Relaxed point defects in Bi2ZrO5 (Pnma)

Each is one defect in a periodic cell, named by the atoms that it adds and removes. Nearby atoms may have rearranged, and its site needn't be the most stable one. Unless it was free, the lattice is the bulk crystal's, which may come from another functional.

One interstitial Bi atom (Bi33O80Zr16, charge +3), loosely relaxed in r2SCAN:
129
Lattice="0 0 -12.5603 9.943 6.8454 -6.2801 9.943 -6.8454 -6.2801" pbc="T T T"
Bi 16.549 -0.016 -22.078
O 14.87 1.659 -21.457
O 19.108 -0.225 -21.366
O 16.541 -1.691 -19.857
O 14.005 -0.238 -19.79
O 16.938 1.722 -19.786
O 14.06 3.602 -19.817
O 14.052 -3.255 -19.736
Zr 14.84 1.68 -19.251
Bi 11.716 -0.118 -18.789
Bi 11.719 3.284 -18.801
Bi 11.694 -3.513 -18.698
Zr 14.955 -1.742 -18.477
O 10.041 5.083 -18.501
O 10.022 -1.761 -18.305
Bi 17.853 0.447 -18.168
O 13.06 1.645 -18.002
O 12.891 -1.713 -17.758
O 15.692 0.213 -17.839
O 7.877 -1.721 -16.77
O 10.867 3.161 -16.767
O 7.904 5.087 -16.836
O 8.136 -5.121 -16.676
O 10.794 0.185 -16.683
O 10.837 -3.626 -16.621
O 8.103 1.646 -16.595
Zr 10.069 5.109 -16.435
O 15.015 -1.802 -16.137
Zr 9.965 -1.707 -16.116
Bi 6.697 -3.431 -15.88
Bi 6.691 3.389 -15.874
Bi 6.695 -0.019 -15.807
Bi 13.101 -3.344 -15.559
Bi 13.187 0.067 -15.624
Bi 13.122 3.473 -15.57
Zr 9.937 -5.133 -15.353
Zr 9.925 1.645 -15.364
Bi 16.588 -0.321 -15.287
O 4.936 1.7 -15.139
O 14.829 1.806 -15.131
O 9.174 3.597 -15.011
O 11.718 5.183 -14.918
O 9.083 -3.244 -14.782
O 11.786 -1.648 -14.841
O 9.103 -0.252 -14.755
O 11.965 -5.166 -14.668
O 19.021 -0.125 -14.673
O 11.968 1.692 -14.664
O 16.664 -1.734 -13.552
O 14.129 -0.181 -13.563
O 16.978 1.728 -13.56
Bi 8.811 5.156 -13.601
O 14.004 -3.204 -13.484
O 6.785 -1.795 -13.492
O 4.113 -0.244 -13.548
O 7.038 1.629 -13.502
O 14.004 3.67 -13.494
O 9.809 -5.2 -13.119
O 9.844 1.684 -13.057
Zr 4.94 1.649 -12.94
Zr 14.887 1.758 -12.927
Bi 8.262 -3.434 -12.755
Bi 8.178 -0.264 -12.692
Bi 1.838 -0.065 -12.599
Bi 11.629 0.044 -12.466
Bi 11.695 -3.382 -12.404
Bi 18.272 0.345 -12.437
Bi 11.734 3.431 -12.374
Zr 4.962 -1.758 -12.157
Zr 14.901 -1.682 -12.161
Bi 8.155 2.777 -12.064
O 10.032 -1.687 -12.04
O 10.228 5.181 -11.789
O 3.144 1.631 -11.718
O 13.078 1.715 -11.686
O 5.763 -3.668 -11.581
O 5.8 0.111 -11.595
O 15.756 0.229 -11.598
O 5.856 3.138 -11.551
O 2.911 -1.726 -11.529
O 12.861 -1.679 -11.519
O 0.924 0.21 -10.551
O 7.889 -1.695 -10.47
O 10.825 0.214 -10.363
O 7.884 5.284 -10.397
O 8.143 -5.033 -10.277
O 10.844 -3.573 -10.346
O 8.115 1.586 -10.298
O 10.787 3.176 -10.35
O 5.037 -1.777 -9.913
O 15.01 -1.685 -9.947
Zr 9.949 -1.688 -9.79
Zr 9.976 5.173 -9.703
Bi 6.563 -3.56 -9.538
Bi 6.643 -0.21 -9.451
Bi 3.176 0.038 -9.351
Bi 13.154 0.019 -9.352
Bi 6.479 3.269 -9.369
Bi 13.192 -3.373 -9.252
Bi 13.233 3.479 -9.322
Zr 9.974 -5.088 -8.97
Zr 9.978 1.712 -8.992
O 4.887 1.793 -8.873
O 11.847 5.164 -8.605
O 9.138 -3.173 -8.466
O 11.802 -1.68 -8.526
O 9.096 3.631 -8.494
O 9.104 -0.175 -8.436
O 12.018 1.705 -8.353
O 12.028 -5.094 -8.338
O 4.111 -0.158 -7.251
O 7.001 1.747 -7.317
O 6.785 -1.593 -7.211
O 9.897 -5.048 -6.752
O 9.864 1.774 -6.801
Zr 4.923 1.73 -6.634
Bi 8.222 -3.168 -6.455
Bi 8.234 0.189 -6.354
Bi 8.255 3.587 -6.446
Bi 1.71 0.107 -6.109
Zr 4.973 -1.659 -5.919
O 5.807 -3.568 -5.353
O 3.128 1.747 -5.363
O 5.788 0.24 -5.285
O 5.794 3.254 -5.337
O 2.957 -1.676 -5.22
O 0.847 0.317 -4.039
O 5.042 -1.712 -3.646
Bi 3.295 0.043 -3.099

One interstitial Bi atom (Bi33O80Zr16, charge +4, atomic moments summing to 0.9 μB), loosely relaxed in r2SCAN:
129
Lattice="0 0 -12.5603 9.943 6.8454 -6.2801 9.943 -6.8454 -6.2801" pbc="T T T"
Bi 16.712 0.109 -22.187
O 14.839 1.873 -21.494
O 18.96 -0.236 -21.103
Zr 14.031 -1.681 -20.757
O 16.4 -1.631 -20.039
O 16.954 1.69 -19.854
O 14.136 -3.356 -19.756
O 14.024 0.01 -19.758
O 14.049 3.713 -19.76
Zr 14.886 1.829 -19.187
Bi 18.135 -0.218 -19.082
Bi 11.618 -3.413 -18.777
Bi 11.684 0.123 -18.654
Bi 11.656 3.503 -18.747
O 10.092 -1.691 -18.33
O 10.017 5.148 -18.264
Bi 15.146 -1.754 -17.994
O 13.076 1.832 -17.908
O 12.916 -1.712 -17.788
O 15.759 0.365 -17.75
O 10.805 -3.654 -16.708
O 7.958 -1.782 -16.742
O 10.797 3.183 -16.667
O 7.871 5.108 -16.724
O 8.165 -5.085 -16.625
O 10.819 0.185 -16.624
O 8.135 1.769 -16.604
Zr 9.969 -1.743 -16.091
Zr 9.975 5.082 -16.058
Bi 6.674 0.081 -15.884
Bi 13.335 -3.77 -15.777
O 15.036 -1.67 -15.842
Bi 16.718 0.323 -15.755
Bi 6.688 -3.332 -15.676
Bi 13.233 3.204 -15.654
Bi 13.241 -0.173 -15.483
Bi 6.868 3.475 -15.522
Zr 9.944 -5.152 -15.332
Zr 9.938 1.707 -15.309
O 4.961 1.534 -15.169
O 14.848 1.655 -15.12
O 9.151 -0.223 -14.753
O 9.051 3.592 -14.757
O 11.997 -5.111 -14.655
O 11.767 -1.752 -14.73
O 19.041 -0.175 -14.736
O 11.743 5.004 -14.732
O 9.259 -3.256 -14.643
O 11.991 1.691 -14.623
O 14.061 -3.302 -13.58
O 7.051 1.74 -13.555
O 16.996 1.695 -13.585
O 14.066 3.588 -13.488
O 6.804 -1.847 -13.441
O 16.779 -1.805 -13.434
O 4.073 -0.231 -13.424
O 14.034 -0.212 -13.447
O 9.78 -5.341 -13.066
Bi 11.622 -3.103 -12.955
O 9.872 1.678 -13.032
Zr 4.98 1.637 -12.939
Zr 14.943 1.701 -12.939
Bi 8.191 -0.297 -12.755
Bi 18.241 -0.236 -12.696
Bi 11.524 0.189 -12.551
Bi 11.652 3.666 -12.553
Bi 8.207 -3.678 -12.494
Bi 1.77 0.043 -12.33
Zr 14.93 -1.784 -12.194
Bi 8.23 3.044 -12.232
Zr 4.996 -1.741 -12.103
O 10.068 -1.619 -12.062
O 10.039 5.246 -12.037
O 12.875 -1.876 -11.608
O 5.882 0.175 -11.643
O 15.743 0.158 -11.629
O 3.166 1.729 -11.611
O 13.079 1.759 -11.617
O 5.841 -3.596 -11.549
O 2.929 -1.721 -11.411
O 5.896 3.044 -11.412
O 10.85 -3.619 -10.389
O 7.992 -1.671 -10.443
O 10.91 0.282 -10.39
O 8.231 1.764 -10.377
O 10.724 3.299 -10.407
O 7.839 5.145 -10.41
O 8.172 -5.004 -10.281
O 0.888 0.159 -10.3
Bi 12.997 -3.769 -9.99
O 14.974 -1.706 -9.949
O 5.112 -1.621 -9.874
Zr 10.069 -1.691 -9.796
Bi 13.133 0.59 -9.788
Zr 9.945 5.177 -9.804
Bi 6.699 0.221 -9.613
Bi 6.818 -3.125 -9.306
Bi 13.177 3.685 -9.29
Bi 3.258 -0.266 -9.176
Zr 9.936 -5.075 -8.979
Zr 9.941 1.808 -9.001
Bi 6.852 3.708 -9.04
O 4.918 1.578 -8.885
O 12.031 -1.709 -8.612
O 9.229 -0.18 -8.487
O 11.998 1.859 -8.451
O 11.711 5.17 -8.47
O 12.019 -5.133 -8.435
O 9.175 -3.154 -8.444
O 9.076 3.655 -8.417
O 7.07 1.684 -7.296
O 6.832 -1.81 -7.203
O 4.15 -0.258 -7.166
O 9.915 -5.133 -6.765
O 9.913 1.721 -6.755
Zr 4.997 1.675 -6.654
Bi 8.288 -0.262 -6.486
Bi 8.198 -3.646 -6.156
Bi 1.64 0.169 -6.093
Bi 8.218 3.118 -6.041
Zr 4.995 -1.76 -5.888
O 5.893 -3.655 -5.298
O 5.875 0.147 -5.344
O 3.19 1.685 -5.348
O 5.797 3.173 -5.324
O 2.942 -1.725 -5.192
O 0.85 0.253 -4.058
O 5.107 -1.726 -3.63
Bi 3.252 -0.004 -2.916

O in place of one Zr atom (Bi32O81Zr15, charge -2), loosely relaxed in r2SCAN:
128
Lattice="0 0 -12.5603 9.943 6.8454 -6.2801 9.943 -6.8454 -6.2801" pbc="T T T"
Bi 16.618 -0.06 -22.045
O 14.814 1.779 -21.429
O 19.017 -0.224 -20.964
O 16.966 1.704 -19.854
O 14.085 -3.231 -19.768
O 14.087 -0.202 -19.811
O 16.749 -1.674 -19.664
O 14.084 3.648 -19.747
Zr 14.886 1.698 -19.198
Bi 18.144 0.036 -18.886
Bi 11.597 -0.19 -18.813
Bi 11.597 3.191 -18.687
Bi 11.67 -3.635 -18.623
Zr 14.922 -1.707 -18.418
O 10.03 -1.782 -18.29
O 10.048 5.173 -18.33
O 13.058 1.646 -17.965
O 12.862 -1.748 -17.791
O 15.747 0.209 -17.841
O 7.911 -1.763 -16.681
O 10.785 0.18 -16.664
O 10.745 3.207 -16.656
O 7.906 5.195 -16.716
O 10.758 -3.667 -16.621
O 8.072 -5.192 -16.523
O 8.087 1.626 -16.541
O 14.97 -1.681 -16.195
Zr 9.964 -1.72 -16.079
Zr 9.946 5.15 -16.114
Bi 6.679 3.359 -15.867
Bi 6.704 -3.505 -15.789
Bi 6.71 -0.099 -15.726
Bi 16.601 -0.07 -15.723
Bi 13.162 0.103 -15.671
Bi 13.217 3.532 -15.553
Bi 13.227 -3.295 -15.458
Zr 9.892 -5.155 -15.26
Zr 9.916 1.696 -15.306
O 4.903 1.747 -15.235
O 14.858 1.721 -15.194
O 11.797 -1.696 -14.886
O 11.792 5.172 -14.902
O 9.094 3.62 -14.757
O 9.1 -3.227 -14.705
O 9.121 -0.217 -14.701
O 19.065 -0.182 -14.701
O 11.993 1.743 -14.682
O 11.959 -5.134 -14.649
O 7.009 1.702 -13.584
O 16.96 1.713 -13.581
O 13.93 -3.021 -13.481
O 16.776 -1.62 -13.481
O 4.157 -0.195 -13.526
O 14.053 -0.152 -13.538
O 14.095 3.629 -13.522
O 6.852 -1.698 -13.367
O 9.864 -5.15 -13.052
O 9.874 1.733 -13.088
Zr 4.955 1.682 -12.938
Zr 14.899 1.693 -12.939
Bi 1.786 -0.289 -12.843
Bi 8.208 3.474 -12.708
Bi 8.27 -3.364 -12.642
Bi 8.234 0.05 -12.598
Bi 18.208 0.071 -12.622
Bi 11.683 -0.029 -12.472
Bi 11.783 -3.487 -12.378
Bi 11.656 3.407 -12.384
Zr 14.939 -1.759 -12.202
Zr 5.017 -1.694 -12.159
O 10.005 -1.681 -12.034
O 9.995 5.104 -12.032
O 3.158 1.624 -11.657
O 13.068 1.7 -11.675
O 5.827 -3.643 -11.589
O 5.833 0.223 -11.563
O 15.728 0.191 -11.56
O 5.801 3.215 -11.571
O 2.935 -1.628 -11.533
O 12.842 -1.678 -11.44
O 7.893 -1.712 -10.457
O 10.79 0.255 -10.393
O 7.87 5.109 -10.423
O 8.092 -5.147 -10.256
O 10.766 -3.566 -10.328
O 0.805 0.22 -10.341
O 8.118 1.725 -10.337
O 10.816 3.265 -10.342
O 5.053 -1.717 -9.961
O 14.955 -1.777 -9.906
Zr 9.96 -1.656 -9.808
Zr 9.958 5.158 -9.815
Bi 2.974 0.09 -9.666
Bi 6.694 -3.499 -9.539
Bi 6.667 -0.102 -9.459
Bi 6.788 3.346 -9.53
Bi 13.168 0.199 -9.359
Bi 13.191 -3.19 -9.229
Bi 13.212 3.622 -9.215
Zr 9.913 -5.104 -9.048
Zr 9.84 1.715 -8.953
O 4.864 1.483 -8.857
O 9.067 -3.188 -8.469
O 11.787 -1.602 -8.516
O 9.098 3.676 -8.491
O 11.748 5.229 -8.479
O 11.992 -5.153 -8.404
O 9.16 -0.218 -8.436
O 11.968 1.741 -8.361
O 7.465 1.765 -7.618
O 4.892 1.001 -7.46
O 4.11 -0.244 -7.392
O 6.812 -1.669 -7.174
O 9.857 -5.069 -6.824
O 9.986 1.74 -6.708
Bi 8.246 -3.322 -6.421
Bi 8.125 3.502 -6.406
Bi 1.719 0.037 -6.276
Bi 8.043 0.127 -6.316
Zr 5.044 -1.726 -5.83
O 6.055 3.374 -5.368
O 5.837 -3.626 -5.308
O 2.961 -1.659 -5.29
O 5.976 0.024 -5.237
O 2.88 1.616 -5.179
O 0.79 0.204 -4.129
O 5.036 -1.793 -3.611
Bi 3.269 0.326 -3.319

O in place of one Zr atom (Bi32O81Zr15, charge -4), relaxed in r2SCAN:
128
Lattice="0 0 -12.5603 9.943 6.8454 -6.2801 9.943 -6.8454 -6.2801" pbc="T T T"
Bi 16.596 -0.108 -21.975
O 14.804 1.787 -21.443
O 19.057 -0.176 -20.941
O 16.947 1.698 -19.858
O 14.072 -3.203 -19.793
O 14.115 -0.17 -19.799
O 16.786 -1.527 -19.724
O 14.097 3.644 -19.727
Zr 14.895 1.703 -19.197
Bi 11.587 -0.145 -18.874
Bi 18.184 0.177 -18.846
Bi 11.642 -3.565 -18.649
Bi 11.584 3.236 -18.639
Zr 14.921 -1.636 -18.47
O 10.01 -1.725 -18.304
O 10.053 5.153 -18.314
O 13.068 1.644 -17.923
O 12.861 -1.71 -17.819
O 15.755 0.24 -17.809
O 7.909 -1.766 -16.67
O 10.801 0.235 -16.694
O 7.912 5.213 -16.693
O 10.751 -3.612 -16.643
O 10.774 3.244 -16.627
O 8.094 -5.189 -16.495
O 8.076 1.624 -16.53
O 15 -1.737 -16.245
Zr 9.966 -1.66 -16.077
Zr 9.973 5.203 -16.098
Bi 6.694 3.334 -15.882
Bi 13.188 0.301 -15.775
Bi 6.72 -3.566 -15.737
Bi 16.66 -0.056 -15.702
Bi 6.762 -0.127 -15.641
Bi 13.265 -3.133 -15.464
Bi 13.223 3.718 -15.428
Zr 9.909 -5.121 -15.275
Zr 9.904 1.707 -15.295
O 4.916 1.742 -15.205
O 14.847 1.727 -15.178
O 11.738 -1.568 -14.792
O 9.078 3.642 -14.792
O 11.71 5.202 -14.811
O 11.996 -5.082 -14.672
O 9.119 -3.184 -14.718
O 9.122 -0.183 -14.732
O 19.037 -0.197 -14.664
O 11.98 1.75 -14.674
O 7.028 1.693 -13.583
O 16.971 1.688 -13.558
O 14.025 -3.014 -13.523
O 16.786 -1.595 -13.453
O 4.143 -0.181 -13.491
O 14.039 -0.164 -13.538
O 6.84 -1.66 -13.366
O 14.077 3.516 -13.4
O 9.924 -5.075 -13.06
O 9.841 1.774 -13.079
Zr 4.965 1.709 -12.982
Zr 14.916 1.636 -12.924
Bi 1.793 -0.262 -12.801
Bi 11.672 -0.288 -12.666
Bi 8.228 3.63 -12.749
Bi 8.297 -3.186 -12.646
Bi 18.199 0.048 -12.564
Bi 11.751 -3.729 -12.369
Bi 8.177 0.252 -12.372
Bi 11.653 3.174 -12.303
Zr 14.941 -1.761 -12.199
Zr 5.021 -1.686 -12.149
O 10.027 -1.746 -12.078
O 10.047 5.034 -12.051
O 5.926 3.331 -11.752
O 3.129 1.679 -11.717
O 5.824 -3.611 -11.566
O 5.862 0.215 -11.607
O 13.108 1.605 -11.569
O 2.935 -1.661 -11.527
O 12.859 -1.689 -11.472
O 15.747 0.165 -11.545
O 7.935 -1.794 -10.478
O 7.944 5.252 -10.492
O 10.762 0.205 -10.405
O 0.804 0.267 -10.358
O 8.144 1.708 -10.417
O 10.741 -3.619 -10.344
O 10.787 3.203 -10.308
O 8.085 -5.166 -10.226
O 14.962 -1.776 -9.888
O 5.033 -1.687 -9.921
Zr 9.937 -1.672 -9.792
Zr 9.953 5.142 -9.807
Bi 3.129 0.404 -9.719
Bi 6.677 3.322 -9.653
O 5.013 1.879 -9.597
Bi 6.73 -3.44 -9.548
Bi 13.098 0.275 -9.523
Bi 13.2 -3.145 -9.25
Bi 6.381 0.074 -9.28
Bi 13.21 3.663 -9.18
Zr 9.919 -5.138 -9.017
Zr 9.819 1.684 -8.964
O 11.782 -1.639 -8.521
O 9.135 3.661 -8.473
O 11.996 -5.147 -8.401
O 9.071 -3.214 -8.435
O 9.202 -0.247 -8.385
O 11.926 1.683 -8.359
O 11.743 5.223 -8.433
O 4.571 0.385 -7.85
O 7.39 1.713 -7.638
O 6.803 -1.712 -7.11
O 3.963 -0.723 -7.146
O 9.876 -5.088 -6.805
O 9.946 1.745 -6.69
Bi 8.112 3.475 -6.473
Bi 8.238 -3.361 -6.387
Bi 1.786 -0.263 -6.37
Bi 8.045 0.09 -6.293
Zr 5.077 -1.802 -5.702
O 5.89 -3.7 -5.251
O 6.045 3.371 -5.35
O 5.979 -0.032 -5.168
O 2.911 1.48 -5.222
O 2.909 -1.788 -5.147
O 0.786 0.169 -4.077
O 5.034 -1.85 -3.523
Bi 3.242 0.32 -3.337

O in place of one Zr atom (Bi32O81Zr15, charge -6), loosely relaxed in r2SCAN:
128
Lattice="0 0 -12.5603 9.943 6.8454 -6.2801 9.943 -6.8454 -6.2801" pbc="T T T"
Bi 16.618 -0.151 -21.958
O 14.82 1.763 -21.423
O 19.066 -0.219 -20.969
O 16.763 -1.41 -19.878
O 14.061 -0.123 -19.816
O 16.965 1.755 -19.837
O 14.116 3.698 -19.795
O 14.104 -3.225 -19.706
Zr 14.873 1.781 -19.216
Bi 18.195 0.057 -18.902
Bi 11.591 0.01 -18.792
Bi 11.572 3.391 -18.773
Bi 11.666 -3.433 -18.616
Zr 14.919 -1.543 -18.488
O 9.998 -1.772 -18.275
O 10.021 5.089 -18.293
O 13.039 1.723 -18.01
O 15.758 0.321 -17.853
O 12.869 -1.641 -17.791
O 7.899 -1.799 -16.674
O 10.747 0.174 -16.687
O 10.8 3.147 -16.709
O 7.898 5.198 -16.715
O 10.765 -3.657 -16.611
O 8.062 1.61 -16.574
O 8.112 -5.146 -16.519
O 15.006 -1.655 -16.273
Zr 9.957 5.101 -16.119
Zr 9.96 -1.743 -16.039
Bi 6.683 -3.56 -15.752
Bi 6.7 -0.131 -15.778
Bi 16.623 0.204 -15.758
Bi 6.637 3.282 -15.844
Bi 13.163 -0.284 -15.592
Bi 13.167 3.182 -15.611
Bi 13.525 -3.914 -15.353
Zr 9.902 1.657 -15.352
O 4.931 1.792 -15.398
Zr 9.923 -5.159 -15.276
O 14.842 1.607 -15.148
O 9.06 3.576 -14.872
O 11.675 4.895 -14.846
O 9.115 -3.239 -14.688
O 11.647 -1.6 -14.731
O 9.049 -0.212 -14.744
O 11.97 1.638 -14.695
O 11.934 -5.24 -14.555
O 19.057 -0.156 -14.641
O 14.011 -0.254 -13.492
O 4.15 -0.032 -13.457
O 7.003 1.73 -13.519
O 16.961 1.665 -13.548
O 14.007 3.442 -13.488
O 13.926 -3.056 -13.429
O 6.871 -1.77 -13.437
O 16.767 -1.65 -13.436
O 9.839 1.736 -13.151
O 9.857 -5.128 -13.046
Zr 14.88 1.615 -12.91
Bi 8.297 3.488 -12.774
Bi 8.278 -3.362 -12.604
Bi 8.178 0.021 -12.61
Bi 18.153 -0.026 -12.588
Bi 11.637 -0.127 -12.514
Bi 1.781 -0.015 -12.455
Zr 5.039 1.796 -12.542
Bi 11.792 -3.544 -12.373
Bi 11.69 3.36 -12.395
Zr 14.933 -1.796 -12.153
Zr 4.989 -1.709 -12.161
O 10.033 -1.72 -12.038
O 10.064 5.102 -12.005
O 6.184 3.675 -11.859
O 6.023 0.03 -11.735
O 3.024 1.694 -11.657
O 15.724 0.137 -11.571
O 13.072 1.623 -11.621
O 5.766 -3.566 -11.525
O 2.941 -1.679 -11.523
O 12.83 -1.701 -11.417
O 7.953 -1.774 -10.466
O 5.308 1.981 -10.51
O 7.978 5.287 -10.465
O 0.795 0.174 -10.376
O 10.761 0.233 -10.399
O 8.167 1.879 -10.423
O 10.748 -3.574 -10.277
O 10.8 3.221 -10.323
O 8.083 -5.05 -10.191
O 14.971 -1.78 -9.873
O 5.047 -1.573 -9.895
Zr 9.958 -1.658 -9.788
Zr 10.011 5.165 -9.77
Bi 6.795 3.637 -9.67
Bi 6.435 0.399 -9.467
Bi 6.723 -3.173 -9.417
Bi 13.122 0.22 -9.41
Bi 13.164 3.65 -9.293
Bi 13.18 -3.233 -9.19
Bi 3.217 -0.291 -9.122
Zr 9.904 -5.092 -8.967
Zr 9.804 1.736 -8.984
O 11.787 -1.597 -8.503
O 11.772 5.177 -8.479
O 9.039 -3.179 -8.384
O 9.193 -0.219 -8.423
O 11.918 1.69 -8.36
O 9.127 3.716 -8.448
O 11.983 -5.091 -8.32
O 4.693 1.268 -8.309
O 7.467 1.712 -7.688
O 6.782 -1.774 -7.19
O 3.791 -0.751 -7.117
O 9.869 -5.047 -6.747
O 9.95 1.77 -6.706
Bi 8.066 0.002 -6.406
Bi 8.094 3.41 -6.409
Bi 8.236 -3.423 -6.306
Bi 1.782 -0.015 -6.095
Zr 4.973 -1.762 -5.849
O 5.794 -3.688 -5.283
O 6.003 -0.053 -5.294
O 6.034 3.33 -5.34
O 2.875 1.634 -5.088
O 2.864 -1.837 -5.031
O 0.761 0.228 -4.032
O 5.006 -1.783 -3.579
Bi 3.316 0.29 -3.044

O in place of one Zr atom (Bi32O81Zr15, charge -5, atomic moments summing to 0.9 μB), loosely relaxed in r2SCAN:
128
Lattice="0 0 -12.5603 9.943 6.8454 -6.2801 9.943 -6.8454 -6.2801" pbc="T T T"
Bi 16.595 -0.179 -21.935
O 14.827 1.722 -21.416
O 19.054 -0.284 -20.987
O 16.656 -1.425 -19.905
O 14.005 -0.14 -19.792
O 16.946 1.76 -19.833
O 14.092 3.662 -19.794
O 14.053 -3.216 -19.648
Zr 14.865 1.759 -19.203
Bi 18.242 -0.157 -18.918
Bi 11.562 3.323 -18.774
Bi 11.591 -0.07 -18.749
Bi 11.694 -3.509 -18.636
Zr 14.921 -1.601 -18.487
O 10.013 -1.827 -18.264
O 10.008 5.043 -18.253
O 13.021 1.716 -17.976
O 12.856 -1.648 -17.76
O 15.703 0.299 -17.837
O 7.899 -1.83 -16.676
O 10.745 0.125 -16.667
O 10.802 3.095 -16.692
O 7.889 5.116 -16.666
O 10.797 -3.724 -16.602
O 8.077 1.607 -16.562
O 8.135 -5.14 -16.535
O 14.986 -1.711 -16.257
Zr 9.946 5.028 -16.079
Zr 9.979 -1.808 -16.039
Bi 6.684 -3.596 -15.76
Bi 6.721 -0.172 -15.812
Bi 16.632 0.277 -15.792
Bi 6.697 3.304 -15.787
Bi 13.166 3.14 -15.666
Bi 13.178 -0.297 -15.562
Bi 13.383 -3.803 -15.432
Zr 9.912 -5.207 -15.277
Zr 9.896 1.612 -15.344
O 14.846 1.654 -15.142
O 4.881 1.788 -15.083
O 11.699 -1.705 -14.792
O 9.049 -0.297 -14.753
O 9.082 3.5 -14.801
O 11.674 4.861 -14.793
O 9.129 -3.298 -14.662
O 11.976 1.624 -14.689
O 11.939 -5.269 -14.55
O 19.067 -0.117 -14.635
O 16.965 1.671 -13.562
O 13.934 -3.042 -13.495
O 14.042 -0.232 -13.486
O 4.108 -0.144 -13.508
O 7.048 1.703 -13.517
O 13.984 3.504 -13.511
O 6.843 -1.85 -13.419
O 16.775 -1.655 -13.427
O 9.869 1.576 -13.119
O 9.845 -5.232 -13.032
Zr 14.874 1.65 -12.909
Zr 4.971 1.718 -12.836
Bi 8.192 -0.206 -12.663
Bi 8.248 -3.563 -12.572
Bi 18.114 0.024 -12.588
Bi 8.339 3.2 -12.581
Bi 11.725 3.582 -12.512
Bi 11.791 -3.332 -12.435
Bi 1.724 -0.093 -12.414
Bi 11.639 0.098 -12.443
Zr 4.973 -1.752 -12.161
Zr 14.939 -1.789 -12.146
O 10.019 -1.621 -12.008
O 10.09 5.258 -12.021
O 5.904 0.086 -11.758
O 6.231 3.621 -11.828
O 3.065 1.609 -11.699
O 13.067 1.707 -11.659
O 15.748 0.14 -11.588
O 5.751 -3.596 -11.512
O 2.931 -1.705 -11.508
O 12.859 -1.712 -11.403
O 7.917 -1.711 -10.46
O 8.197 1.937 -10.459
O 7.994 5.321 -10.452
O 0.799 0.119 -10.356
O 10.796 0.291 -10.379
O 5.316 2.162 -10.44
O 10.793 3.303 -10.359
O 10.749 -3.519 -10.276
O 8.1 -5.03 -10.214
O 5.069 -1.572 -9.906
O 14.975 -1.737 -9.849
Zr 9.949 -1.622 -9.795
Zr 10.022 5.217 -9.776
Bi 6.53 0.405 -9.604
Bi 6.776 3.718 -9.561
Bi 6.704 -3.107 -9.374
Bi 13.14 -3.294 -9.255
Bi 13.131 0.154 -9.335
Bi 13.168 3.595 -9.336
Bi 3.203 -0.319 -9.153
Zr 9.907 -5.053 -8.958
Zr 9.85 1.804 -8.992
O 4.701 1.306 -8.577
O 11.775 -1.6 -8.506
O 9.166 -0.154 -8.467
O 11.837 5.227 -8.53
O 9.03 -3.133 -8.394
O 11.932 1.74 -8.366
O 9.181 3.757 -8.42
O 11.982 -5.078 -8.305
O 7.411 1.752 -7.692
O 6.772 -1.738 -7.231
O 3.859 -0.596 -7.132
O 9.861 -5.003 -6.741
O 9.93 1.772 -6.719
Bi 8.06 0.071 -6.458
Bi 8.095 3.439 -6.38
Bi 8.254 -3.369 -6.307
Bi 1.818 0.233 -6.073
Zr 4.977 -1.722 -5.873
O 5.782 -3.669 -5.3
O 6.016 -0.016 -5.3
O 6.013 3.342 -5.288
O 2.913 -1.82 -5.075
O 2.895 1.876 -5.077
O 0.824 0.294 -3.992
O 5.008 -1.758 -3.593
Bi 3.27 0.193 -3.004
